Relaxed structures: P-3m1 SnS2(0001) on R-3m Cs2O(0001)

4 cells of SnS2(0001) on 3 of Cs2O(0001), with [2-1-10] along [10-10]; the film is strained by −1.8% and −1.8% in the plane and +1.5% along its normal. The learned potential PET-MAD placed the film on the substrate, for up to three pairs of terminations. DFT then relaxed up to 6 Å on each side of the interface, with the rest of the substrate held and the rest of the film rigid, and the same atoms of each slab alone.

The interface (18 Cs, 9 O, 32 S and 16 Sn atoms), relaxed in r2SCAN+rVV10:
75
Lattice="0 7.1961 0 -6.232 -3.598 0 0 0 53.76" pbc="T T F"
Cs -4.149 0.002 6.963
Cs -6.226 3.6 6.963
Cs -2.072 3.6 6.963
O -2.079 -1.184 8.514
O -4.156 2.414 8.514
O -0.001 2.414 8.514
Cs -6.225 1.201 9.981
Cs -2.07 1.201 9.981
Cs -4.147 4.799 9.981
Cs -2.077 -1.199 13.296
Cs -4.155 2.399 13.296
Cs 0 2.399 13.296
O -4.155 -2.399 14.812
O -2.077 1.199 14.812
O 0 4.797 14.812
Cs -4.155 0 16.329
Cs 0 0 16.329
Cs -2.077 3.598 16.329
Cs -6.22 1.222 19.561
Cs -2.089 1.192 19.559
Cs -4.133 4.8 19.56
O -6.223 3.586 20.948
O -2.085 3.618 20.943
O -4.126 0.016 20.964
Cs -6.228 -1.192 22.488
Cs -4.136 2.414 22.647
Cs -2.058 6.007 22.651
S -3.038 0.645 25.835
S -6.16 2.449 25.836
S -3.038 4.245 25.836
S -6.153 -1.15 25.879
Sn -4.079 2.444 27.35
Sn -4.076 -1.153 27.371
Sn -0.964 0.645 27.371
Sn -0.965 4.245 27.372
S -2.003 -1.154 28.847
S -5.114 0.655 28.839
S -2.014 2.441 28.84
S -5.113 4.232 28.838
S -6.153 -1.145 31.919
S -3.037 0.654 31.919
S -6.153 2.453 31.919
S -3.037 4.252 31.919
Sn -4.077 -1.145 33.407
Sn -0.961 0.654 33.407
Sn -4.077 2.453 33.407
Sn -0.961 4.252 33.407
S -5.116 -2.945 34.893
S -2 -1.146 34.893
S -5.116 0.653 34.893
S -2 2.452 34.893
S -6.153 -1.145 37.935
S -3.037 0.654 37.935
S -6.153 2.453 37.935
S -3.037 4.252 37.935
Sn -4.077 -1.145 39.424
Sn -0.961 0.654 39.424
Sn -4.077 2.453 39.424
Sn -0.961 4.252 39.424
S -5.116 -2.945 40.91
S -2 -1.146 40.91
S -5.116 0.653 40.91
S -2 2.452 40.91
S -6.152 -1.145 43.94
S -3.037 0.654 43.94
S -6.152 2.453 43.94
S -3.037 4.252 43.94
Sn -4.074 -1.145 45.427
Sn -0.958 0.654 45.427
Sn -4.074 2.454 45.427
Sn -0.958 4.252 45.427
S -5.114 -2.945 46.915
S -1.998 -1.146 46.915
S -5.114 0.653 46.915
S -1.998 2.452 46.915

The strained slab of P-3m1 SnS2(0001) alone (32 S and 16 Sn atoms), relaxed in r2SCAN+rVV10:
48
Lattice="0 7.1961 0 -6.232 -3.598 0 0 0 34.56" pbc="T T F"
S -6.144 -1.144 6.779
S -3.029 0.654 6.78
S -6.144 2.454 6.78
S -3.029 4.25 6.779
Sn -4.065 -1.145 8.267
Sn -0.95 0.656 8.267
Sn -4.065 2.453 8.268
Sn -0.95 4.252 8.267
S -5.106 -2.944 9.754
S -1.99 -1.146 9.755
S -5.106 0.652 9.755
S -1.991 2.453 9.754
S -6.153 -1.154 12.785
S -3.037 0.645 12.785
S -6.153 2.444 12.785
S -3.037 4.243 12.785
Sn -4.077 -1.154 14.273
Sn -0.961 0.645 14.273
Sn -4.077 2.444 14.273
Sn -0.961 4.243 14.273
S -5.116 -2.953 15.759
S -2 -1.154 15.759
S -5.116 0.645 15.759
S -2 2.444 15.759
S -6.153 -1.154 18.802
S -3.037 0.645 18.802
S -6.153 2.444 18.802
S -3.037 4.243 18.802
Sn -4.077 -1.154 20.29
Sn -0.961 0.645 20.29
Sn -4.077 2.444 20.29
Sn -0.961 4.243 20.29
S -5.116 -2.953 21.776
S -2 -1.154 21.776
S -5.116 0.645 21.776
S -2 2.444 21.776
S -6.153 -1.153 24.806
S -3.037 0.646 24.806
S -6.153 2.445 24.806
S -3.037 4.244 24.806
Sn -4.074 -1.153 26.293
Sn -0.958 0.646 26.293
Sn -4.074 2.445 26.293
Sn -0.958 4.244 26.293
S -5.114 -2.953 27.78
S -1.998 -1.154 27.78
S -5.114 0.645 27.78
S -1.998 2.444 27.78
